Relaxed structures from a DFT study of one Ni atom on free-standing monolayer 1H-WSe2 with one W vacancy

They can include metastable forms and reference structures, such as a clean host or a free molecule. Learned potentials proposed many of the starting structures, and made any amorphous part.

A slab (NiSe54W26, net moment 2 μB), relaxed in r2SCAN+rVV10:
81
Lattice="14.8463 8.5715 0 -14.8463 8.5715 0 0 0 17" pbc="T T F"
Se -9.861 7.592 6.715
Se 9.859 7.592 6.715
Se -4.967 10.443 6.748
Se -1.659 10.439 6.737
Se 1.657 10.439 6.737
Se 4.965 10.443 6.748
Se -3.356 13.269 6.691
Se -0.001 13.291 6.69
Se 3.354 13.269 6.691
Se -1.739 16.124 6.676
Se 1.737 16.124 6.676
Se -3.254 1.929 6.813
Se 3.252 1.929 6.813
Se -4.933 4.748 6.78
Se -1.629 4.723 6.833
Se 1.628 4.723 6.833
Se 4.931 4.748 6.78
Se -6.592 7.599 6.761
Se -3.296 7.593 6.769
Se -0.001 7.584 6.785
Se 3.294 7.593 6.769
Se 6.59 7.6 6.761
Se -8.27 10.464 6.768
Se 8.268 10.464 6.768
Se -6.625 13.308 6.754
Se 6.623 13.308 6.754
Se -0.001 1.672 7.098
Ni -0.001 16.517 8.162
W -1.716 14.23 8.329
W 1.714 14.23 8.329
W -6.591 5.699 8.432
W 6.589 5.699 8.432
W -8.25 8.547 8.422
W 8.248 8.547 8.422
W -11.46 8.568 8.393
W -4.95 8.556 8.428
W -1.654 8.563 8.431
W 1.652 8.563 8.431
W 4.948 8.556 8.428
W 11.458 8.568 8.393
W -6.605 11.404 8.42
W -3.309 11.407 8.4
W -0.001 11.408 8.38
W 3.307 11.407 8.4
W 6.602 11.404 8.421
W -4.952 14.26 8.395
W 4.95 14.26 8.395
W -3.303 5.715 8.458
W -0.001 5.714 8.493
W 3.301 5.715 8.459
W -9.904 11.421 8.454
W 9.902 11.421 8.454
W -1.654 2.886 8.575
W 1.652 2.886 8.575
Se -1.568 16.234 9.87
Se 1.566 16.234 9.87
Se -0.001 13.35 9.996
Se -4.959 4.756 10.118
Se 4.957 4.756 10.118
Se -9.892 7.574 10.09
Se -6.601 7.606 10.094
Se -3.305 7.631 10.108
Se -0.001 7.647 10.117
Se 3.303 7.631 10.108
Se 6.599 7.606 10.094
Se 9.89 7.574 10.09
Se -11.526 10.435 10.137
Se 11.524 10.435 10.137
Se -8.241 10.452 10.096
Se -4.948 10.466 10.084
Se -1.645 10.485 10.071
Se 1.643 10.485 10.071
Se 4.946 10.466 10.084
Se 8.239 10.452 10.096
Se -6.593 13.314 10.078
Se -3.298 13.32 10.06
Se 3.295 13.32 10.06
Se 6.591 13.314 10.078
Se -1.673 4.822 10.177
Se 1.67 4.822 10.177
Se -0.001 2.081 10.324

A slab (NiSe54W26, net moment 2 μB), relaxed in r2SCAN+rVV10:
81
Lattice="14.8463 8.5715 0 -14.8463 8.5715 0 0 0 17" pbc="T T F"
Se -0.001 2.096 6.676
Se -1.673 4.836 6.822
Se 1.67 4.837 6.823
Se -4.959 4.771 6.882
Se 4.957 4.771 6.883
Se -9.893 7.589 6.911
Se -6.601 7.621 6.905
Se -3.305 7.645 6.892
Se 3.303 7.645 6.892
Se 6.599 7.621 6.905
Se 9.89 7.589 6.911
Se -0.001 7.662 6.883
Se -11.526 10.45 6.863
Se 11.523 10.45 6.863
Se -8.241 10.467 6.904
Se -4.948 10.481 6.916
Se -1.645 10.5 6.93
Se 1.643 10.499 6.93
Se 4.945 10.481 6.916
Se 8.239 10.467 6.904
Se -6.592 13.329 6.922
Se -3.297 13.335 6.94
Se 3.295 13.335 6.94
Se 6.59 13.329 6.922
Se -0.001 13.364 7.005
Se -13.28 7.677 7.13
Se 13.278 7.677 7.13
W -1.654 2.901 8.425
W 1.652 2.901 8.425
W -4.944 2.864 8.546
W 4.942 2.865 8.546
W -3.303 5.73 8.541
W -0.001 5.729 8.507
W 3.301 5.73 8.542
W -6.592 5.714 8.568
W 6.589 5.714 8.568
W -11.46 8.583 8.607
W -8.251 8.561 8.578
W -4.95 8.571 8.572
W -1.654 8.577 8.569
W 1.652 8.577 8.569
W 4.948 8.571 8.572
W 8.248 8.561 8.578
W 11.458 8.583 8.607
W -6.605 11.419 8.58
W -3.309 11.422 8.6
W -0.001 11.422 8.62
W 3.307 11.422 8.6
W 6.602 11.419 8.58
W -4.952 14.275 8.605
W 4.949 14.275 8.605
W -1.716 14.244 8.671
W 1.714 14.244 8.671
Ni -0.001 16.533 8.838
Se -0.001 1.687 9.902
Se -3.255 1.944 10.187
Se 3.252 1.944 10.187
Se -1.63 4.737 10.166
Se 1.627 4.738 10.166
Se -8.223 4.751 10.246
Se -4.933 4.763 10.22
Se 4.931 4.763 10.22
Se 8.221 4.751 10.246
Se -6.592 7.614 10.239
Se -3.296 7.607 10.231
Se -0.001 7.598 10.215
Se 3.294 7.608 10.231
Se 6.59 7.614 10.239
Se -8.27 10.478 10.232
Se 8.268 10.478 10.232
Se -13.109 7.567 10.323
Se -9.861 7.607 10.285
Se 9.858 7.607 10.285
Se 13.107 7.567 10.324
Se -4.967 10.458 10.252
Se -1.659 10.453 10.263
Se 1.657 10.453 10.263
Se 4.964 10.458 10.252
Se -3.356 13.283 10.309
Se -0.001 13.306 10.311
Se 3.354 13.283 10.309

A slab (NiSe54W26, net moment 2 μB), relaxed in r2SCAN+rVV10:
81
Lattice="14.8463 8.5715 0 -14.8463 8.5715 0 0 0 17" pbc="T T F"
Se -3.324 1.919 6.69
Se -0.002 2.007 6.677
Se -4.965 4.78 6.737
Se -1.666 4.835 6.692
Se 1.657 4.801 6.716
Se -3.307 7.643 6.748
Se 6.573 7.614 6.748
Se 9.825 7.595 6.692
Se 13.106 7.568 6.677
Se 8.223 10.48 6.737
Se -3.33 13.307 6.716
Se 4.939 4.743 6.768
Se -8.267 4.772 6.785
Se -9.93 7.613 6.833
Se -6.611 7.621 6.769
Se 0.003 7.647 6.754
Se 3.298 7.628 6.761
Se -11.537 10.417 6.813
Se -8.256 10.461 6.78
Se -4.958 10.472 6.761
Se -1.638 10.493 6.768
Se 1.658 10.49 6.78
Se 4.94 10.485 6.769
Se -6.622 13.316 6.754
Se 0.056 13.353 6.813
Se 3.288 13.364 6.833
Se -13.387 7.728 7.098
Ni -0.531 0.306 8.163
W -1.654 2.935 8.33
W 11.477 8.535 8.33
W -4.955 2.86 8.38
W 1.703 2.927 8.394
W -6.592 5.714 8.431
W -3.302 5.725 8.4
W -0.009 5.721 8.396
W 3.289 5.718 8.423
W 6.586 5.715 8.421
W 9.886 5.718 8.396
W -4.95 8.572 8.428
W -1.657 8.581 8.421
W 1.653 8.578 8.432
W 4.948 8.572 8.428
W 8.236 8.567 8.4
W -6.603 11.422 8.432
W -3.308 11.435 8.423
W 6.601 11.423 8.431
W -1.685 14.204 8.394
W -9.886 5.707 8.492
W -8.234 8.566 8.458
W -9.895 11.42 8.454
W 0.008 11.429 8.454
W 3.31 11.418 8.459
W -11.508 8.552 8.575
W 1.685 14.261 8.575
Se 0.008 1.805 9.87
Se -1.559 16.232 9.87
Se -3.273 1.889 9.996
Se 3.287 1.937 10.137
Se -8.212 4.74 10.117
Se -4.932 4.745 10.071
Se -1.651 4.759 10.061
Se 1.626 4.782 10.09
Se 4.943 4.773 10.096
Se 8.247 4.77 10.078
Se -6.574 7.61 10.108
Se -3.297 7.615 10.084
Se -0.008 7.615 10.078
Se 3.299 7.617 10.095
Se 6.603 7.619 10.085
Se 9.899 7.621 10.061
Se -8.237 10.479 10.118
Se -4.948 10.477 10.095
Se -1.663 10.474 10.096
Se 1.652 10.464 10.118
Se 4.968 10.459 10.108
Se 8.27 10.469 10.071
Se -3.33 13.343 10.09
Se -0.035 13.327 10.137
Se -9.823 7.6 10.177
Se 3.352 13.277 10.177
Se -13.032 7.523 10.323

A slab (NiSe54W26, net moment 2 μB), relaxed in r2SCAN+rVV10:
81
Lattice="14.8463 8.5715 0 -14.8463 8.5715 0 0 0 17" pbc="T T F"
Se -3.308 1.911 6.834
Se 4.938 4.749 6.832
Se -4.953 4.767 6.833
Se -1.663 4.806 6.818
Se 1.642 4.793 6.823
Se 8.242 4.759 6.839
Se -9.875 7.598 6.824
Se -6.599 7.62 6.834
Se -3.309 7.634 6.83
Se -0.005 7.634 6.834
Se 3.3 7.619 6.833
Se 6.598 7.609 6.833
Se 9.894 7.612 6.822
Se -8.265 10.474 6.833
Se -4.958 10.482 6.833
Se -1.659 10.48 6.833
Se 1.651 10.472 6.832
Se 4.956 10.462 6.83
Se 8.246 10.468 6.834
Se -3.308 13.335 6.821
Se 0.001 13.324 6.835
Se 3.33 13.301 6.819
Se 6.608 13.323 6.834
Se -0.033 1.948 6.864
Se 3.254 1.879 6.856
Se 13.253 7.652 6.905
Se 1.669 16.143 6.867
Ni 0.149 0.086 8.503
W 4.929 2.846 8.5
W -4.957 2.861 8.5
W -1.701 2.932 8.499
W 1.608 2.914 8.5
W -6.596 5.715 8.5
W -3.308 5.735 8.5
W -0.007 5.732 8.499
W 3.296 5.716 8.499
W 6.586 5.707 8.5
W 9.901 5.717 8.5
W -11.519 8.508 8.501
W -8.249 8.569 8.5
W -4.954 8.58 8.5
W -1.66 8.58 8.5
W 1.65 8.574 8.499
W 4.953 8.564 8.5
W 8.248 8.56 8.5
W 11.504 8.582 8.5
W -6.612 11.423 8.5
W -3.31 11.436 8.5
W -0.001 11.421 8.5
W 3.312 11.411 8.5
W 6.6 11.417 8.5
W -1.663 14.244 8.5
W 1.689 14.205 8.501
W 4.96 14.272 8.5
Se -0.031 1.947 10.134
Se 3.254 1.879 10.145
Se 13.254 7.653 10.095
Se 1.672 16.141 10.138
Se -3.308 1.912 10.165
Se 4.937 4.75 10.167
Se -4.952 4.767 10.168
Se -1.663 4.806 10.181
Se 1.643 4.794 10.176
Se 8.242 4.759 10.161
Se -9.874 7.598 10.176
Se -6.599 7.621 10.166
Se -3.309 7.634 10.169
Se -0.005 7.634 10.165
Se 3.3 7.619 10.165
Se 6.598 7.609 10.167
Se 9.894 7.612 10.179
Se -8.265 10.474 10.167
Se -4.958 10.482 10.167
Se -1.658 10.48 10.166
Se 1.651 10.471 10.167
Se 4.956 10.462 10.169
Se 8.246 10.468 10.166
Se -3.308 13.335 10.179
Se 0.001 13.323 10.165
Se 3.331 13.3 10.182
Se 6.608 13.322 10.166

A slab (Se54W26), relaxed in r2SCAN+rVV10:
80
Lattice="14.8463 8.5715 0 -14.8463 8.5715 0 0 0 17" pbc="T T F"
Se -0.014 2.045 6.682
Se -1.673 4.861 6.727
Se 9.799 7.587 6.727
Se 13.066 7.558 6.682
Se 11.552 10.471 6.709
Se 4.916 4.747 6.783
Se 8.2 4.744 6.772
Se -4.962 4.777 6.756
Se 1.647 4.814 6.76
Se -9.916 7.613 6.839
Se -6.617 7.62 6.787
Se 3.28 7.649 6.779
Se 6.556 7.613 6.769
Se -3.316 7.656 6.769
Se -0.01 7.667 6.771
Se -11.605 10.431 6.848
Se -8.29 10.468 6.796
Se -4.986 10.475 6.779
Se -1.654 10.509 6.783
Se 1.634 10.514 6.796
Se 4.937 10.489 6.787
Se 8.227 10.477 6.756
Se -3.348 13.307 6.76
Se 3.294 13.349 6.839
Se 6.582 13.341 6.795
Se 0.009 13.403 6.848
Se 1.525 16.26 7.03
W -1.617 2.925 8.33
W 11.503 8.506 8.33
W 1.604 2.929 8.446
W -6.597 5.71 8.447
W -3.319 5.743 8.425
W 3.29 5.744 8.443
W 6.564 5.711 8.442
W 9.854 5.704 8.421
W -0.015 5.754 8.421
W -4.966 8.577 8.447
W -1.666 8.6 8.442
W 4.934 8.581 8.447
W 8.211 8.571 8.425
W -3.331 11.419 8.443
W 6.602 11.426 8.447
W 9.903 11.424 8.396
W -1.737 14.287 8.446
W 4.916 2.854 8.471
W -8.244 8.572 8.473
W 1.634 8.602 8.452
W -6.634 11.424 8.452
W 3.298 11.422 8.473
W -0.015 11.455 8.471
W 4.958 14.278 8.497
W -11.544 8.521 8.553
W 1.694 14.305 8.553
Se 0.003 1.87 9.963
Se 11.608 10.439 9.986
Se -1.619 16.203 9.963
Se 3.242 1.917 10.137
Se -4.935 4.739 10.091
Se -1.66 4.772 10.069
Se 1.63 4.823 10.106
Se 4.921 4.772 10.12
Se 8.217 4.766 10.106
Se -6.588 7.607 10.125
Se -3.309 7.631 10.107
Se -0.02 7.641 10.106
Se 3.283 7.641 10.116
Se 6.582 7.619 10.107
Se 9.881 7.62 10.069
Se -8.271 10.481 10.134
Se -4.978 10.476 10.116
Se -1.674 10.492 10.12
Se 1.632 10.491 10.134
Se 4.962 10.47 10.125
Se 8.273 10.473 10.091
Se -3.364 13.317 10.106
Se 6.626 13.316 10.131
Se -0.041 13.374 10.137
Se -9.842 7.603 10.174
Se 3.339 13.291 10.174
Se 1.799 16.103 10.318
